Relaxed surfaces of Li8ThO6 (R-3)

Miller indices refer to the conventional cell with roughly a = 5.7 Å, c = 16.2 Å. A slab's termination, or an adsorbate's site, needn't be the most stable one. Unless it was free, the lattice is the bulk crystal's, which may come from another functional.

A (0001) slab (16 Li, 12 O and 2 Th atoms), relaxed in r2SCAN:
30
Lattice="5.6525 0 0 -2.8262 4.8952 0 0 0 25.2918" pbc="T T F"
Li 3.626 0.123 7.866
Li 1.12 1.694 7.866
Li 3.733 3.079 7.866
O -0.83 1.631 8.445
O 1.828 3.361 8.445
O -0.999 4.798 8.445
Li 0 3.263 9.286
Th 0 0 9.9
Li 2.826 1.632 10.484
O 3.852 0.109 11.354
O 0.994 1.504 11.354
O 3.632 3.282 11.354
Li -0.924 1.875 11.972
Li 1.665 3.158 11.972
Li -0.741 4.758 11.972
Li 3.988 0.105 13.32
Li 0.924 1.389 13.32
Li 3.567 3.401 13.32
O -0.994 1.759 13.938
O 1.8 3.155 13.938
O -0.806 4.877 13.938
Li 2.826 1.632 14.808
Th 0 3.263 15.392
Li 0 0 16.005
O 0.83 1.632 16.847
O -1.828 3.361 16.847
O 0.998 4.798 16.847
Li 1.919 0.185 17.426
Li 4.533 1.57 17.426
Li 2.027 3.141 17.426

A (2-1-13) slab (40 Li, 30 O and 5 Th atoms), relaxed in r2SCAN:
75
Lattice="6.4033 0 0 2.4949 9.4672 0 0 0 27.4846" pbc="T T F"
Li 1.116 1.421 8.039
Li 2.485 4.373 8.048
Li 3.155 7.762 8.212
Li 5.21 6.018 8.323
O 3.385 5.912 8.413
O 2.618 2.572 8.534
O 4.319 9.189 8.575
Th 3.897 0.616 8.684
O 5.855 1.825 8.954
O 6.58 4.901 8.992
Li 7.972 6.361 9.04
O 7.757 8.308 8.961
Li 5.013 3.601 9.098
Li 0.886 3.092 9.466
Li 0.21 0.135 9.64
Li 3.636 5.842 10.261
Li 2.977 2.796 10.489
Li 4.651 8.645 10.576
O 3.489 0.826 10.855
Li 7.867 8.051 10.881
O 4.432 3.891 11.046
O 5.046 6.955 11.196
Th 6.406 5.15 11.313
O 2.029 6.229 11.285
Li 5.155 2.018 11.384
O 1.323 3.182 11.407
O 2.937 9.215 11.467
Li 1.69 1.285 11.681
Li 2.797 4.522 12.037
Li 3.391 7.277 12.073
Li 3.662 0.528 12.759
Li 5.462 7.286 13.083
Li 4.694 3.702 13.176
Li 1.45 2.993 13.345
O 5.103 1.879 13.421
O 5.939 5.282 13.58
Th 0 0 13.742
O 2.039 1.127 13.708
O 6.859 8.34 13.776
O 2.959 4.185 13.905
Li 7.448 6.474 14.139
O 3.795 7.589 14.063
Li 4.204 5.766 14.309
Li 3.436 2.181 14.401
Li 5.237 8.939 14.725
Li 5.508 2.191 15.412
Li 6.101 4.946 15.448
Li 7.208 8.182 15.804
O 5.961 0.252 16.017
O 7.575 6.285 16.078
Li 3.743 7.449 16.1
O 6.869 3.238 16.2
Th 2.492 4.317 16.171
O 3.852 2.512 16.289
O 4.467 5.577 16.439
Li 1.031 1.416 16.604
O 5.41 8.641 16.629
Li 4.247 0.823 16.909
Li 5.921 6.671 16.996
Li 5.262 3.625 17.224
Li 8.688 9.332 17.845
Li 8.012 6.375 18.018
Li 0.926 3.106 18.445
Li 3.885 5.866 18.387
O 1.141 1.159 18.524
O 2.318 4.566 18.492
O 3.044 7.642 18.53
Th 5.001 8.851 18.801
O 4.58 0.278 18.909
O 6.28 6.895 18.95
O 5.514 3.555 19.071
Li 3.688 3.449 19.162
Li 5.743 1.705 19.272
Li 6.413 5.094 19.436
Li 7.782 8.046 19.446

A (2-1-16) slab (48 Li, 36 O and 6 Th atoms), relaxed in r2SCAN:
90
Lattice="8.5412 0 0 -3.7407 9.0476 0 0 0 26.4533" pbc="T T F"
Li 6.236 4.894 7.857
Li -0.452 6.973 7.961
O -1.57 8.454 8.044
Li 1.202 3.92 8.202
O -0.499 4.969 8.156
Th -3.697 9.024 8.273
Li 2.557 1.287 8.351
O 0.835 2.097 8.367
Li 2.147 8.006 8.439
Li 5.101 2.052 8.64
O 4.977 3.87 8.608
Li 3.712 5.222 8.628
O 6.481 0.822 8.71
Li -0.905 2.96 8.692
O 3.787 7.069 8.701
O 0.826 7.454 9.637
O 2.178 4.635 9.827
Li -0.773 8.55 9.768
O 3.611 1.36 9.901
Li 3.614 3.326 9.855
Li 5.196 0.201 10.119
Li 2.612 6.582 10.163
Li 5.772 4.22 10.272
Li 0.938 2.136 10.446
Th -0.016 5.378 10.372
O 0.219 0.094 10.509
Li 7.182 1.363 10.511
Li 4.934 7.075 10.474
O -0.856 3.205 10.678
O -2.134 6.02 10.838
O 4.581 3.66 11.737
Li 2.945 4.743 11.683
Li 3.659 8.559 11.84
O 5.938 0.791 11.854
O 3.524 6.604 11.878
Li 6.388 2.881 12.114
Li 1.094 0.254 12.192
Th 3.768 1.559 12.245
Li 5.196 5.403 12.175
O 1.589 2.257 12.48
Li 0.093 3.414 12.515
Li -1.502 6.762 12.499
O 0.222 5.506 12.661
O -0.85 8.515 12.788
Li 0.767 7.404 12.859
Li 6.714 0.987 13.594
O 4.591 8.923 13.665
O 7.259 2.885 13.793
Li -1.153 4.976 13.938
Li 0.442 1.629 13.954
O 5.892 6.133 13.973
Th 3.713 6.831 14.208
Li 2.286 2.987 14.278
Li 1.093 5.509 14.339
Li -2.154 8.137 14.261
O 3.957 1.787 14.575
O 1.543 7.599 14.599
Li 0.082 8.879 14.613
O 2.9 4.73 14.716
Li 4.537 3.647 14.77
O 1.075 2.37 15.615
O -0.204 5.186 15.776
Li 0.299 7.027 15.942
O -1.279 8.296 15.944
Li 2.548 1.316 15.979
Li -1.998 6.254 16.008
Th -1.044 3.012 16.081
Li 1.709 4.17 16.181
Li 4.869 1.808 16.291
Li 2.285 8.189 16.334
O 5.303 3.756 16.627
Li 3.868 5.065 16.598
O 3.87 7.03 16.552
Li 4.514 8.888 16.686
O 6.655 0.937 16.817
O 1 7.569 17.744
O 3.694 1.322 17.753
Li 3.77 3.169 17.826
O 2.505 4.521 17.845
Li -0.155 5.43 17.761
Li 2.38 6.338 17.813
Li 5.335 0.385 18.014
O -1.895 6.294 18.087
Li 4.924 7.104 18.102
Th -1.104 8.413 18.18
O -0.56 3.422 18.297
Li 6.28 4.471 18.251
O -3.23 8.984 18.409
Li 7.933 1.418 18.492
Li 1.246 3.497 18.597

A (10-11) slab (24 Li, 18 O and 3 Th atoms), relaxed in r2SCAN:
45
Lattice="5.6525 0 0 -2.8262 5.7458 0 0 0 29.6182" pbc="T T F"
Li 4.168 1.116 7.822
O 1.215 5.198 8.439
O -0.9 2.339 9.038
Li 2.678 4.227 9.006
Li 0.945 1.676 9.232
Li 4.802 0.544 9.884
O -1.945 5.64 9.917
Th -0.087 4.315 10.019
O 1.817 2.964 10.465
Li 3.548 2.241 10.625
O 3.562 0.386 11.319
Li 1.691 1.03 11.288
Li 2.859 4.306 11.792
O -0.995 3.325 11.946
Li 4.706 1.434 12.455
Li 0.898 2.923 12.48
O 0.985 1.015 12.992
Li 2.827 0.045 13.127
O 2.026 3.9 13.634
Li 3.976 3.251 13.72
O 3.831 1.359 14.331
Li 2.072 2.043 14.332
Th 0 0 14.809
Li 0.754 3.703 15.286
O -1.004 4.387 15.288
Li -1.15 2.495 15.898
O 0.801 1.846 15.984
Li -0.001 5.701 16.491
O 1.841 4.731 16.627
Li 1.929 2.823 17.138
Li -1.88 4.312 17.163
O 3.821 2.421 17.672
Li -0.033 1.44 17.827
Li 1.135 4.716 18.33
O -0.736 5.36 18.299
Li -0.721 3.505 18.993
O 1.009 2.782 19.153
Th 2.913 1.43 19.599
O 4.771 0.106 19.701
Li -1.976 5.202 19.734
Li 1.882 4.07 20.386
Li 0.148 1.519 20.613
O 3.726 3.407 20.58
O 1.612 0.548 21.179
Li -1.342 4.63 21.797
